Relaxed structures from a DFT study of a free-standing 0.47 nm diameter [001] nanowire of NiSi (Pnma); 8 atoms per repeat

They can include metastable forms, forms that only their symmetry keeps from distorting, and reference structures, such as a clean host or a free molecule. Many lattices were held, and may come from another functional.

A wire (4 Ni and 4 Si atoms), relaxed in PBEsol:
8
Lattice="5.5713 0 0 0 14.8 0 0 -7.4 12.8172" pbc="T F F"
Si 0.134 3.7 4.7
Ni 1.762 2.473 5.639
Ni 1.762 4.927 5.638
Ni 3.803 3.7 5.924
Si 5.476 2.279 6.842
Si 5.476 5.121 6.842
Si 2.063 3.7 7.539
Ni 4.348 3.7 8.146

A wire (4 Ni and 4 Si atoms), relaxed in r2SCAN:
8
Lattice="5.5713 0 0 0 14.8 0 0 -7.4 12.8172" pbc="T F F"
Si 0.138 3.701 4.719
Ni 1.772 2.468 5.627
Ni 1.772 4.933 5.628
Ni 3.802 3.7 5.933
Si 5.493 2.288 6.844
Si 5.492 5.111 6.844
Si 2.034 3.7 7.537
Ni 4.321 3.699 8.137

A wire (4 Ni and 4 Si atoms, net moment 2.5 μB), relaxed in r2SCAN:
8
Lattice="5.5713 0 0 0 14.8 0 0 -7.4 12.8172" pbc="T F F"
Si 0.168 3.702 4.715
Ni 1.779 2.461 5.635
Ni 1.78 4.94 5.637
Ni 3.827 3.7 5.876
Si 5.497 2.322 6.874
Si 5.497 5.077 6.875
Si 2.031 3.699 7.514
Ni 4.244 3.698 8.143
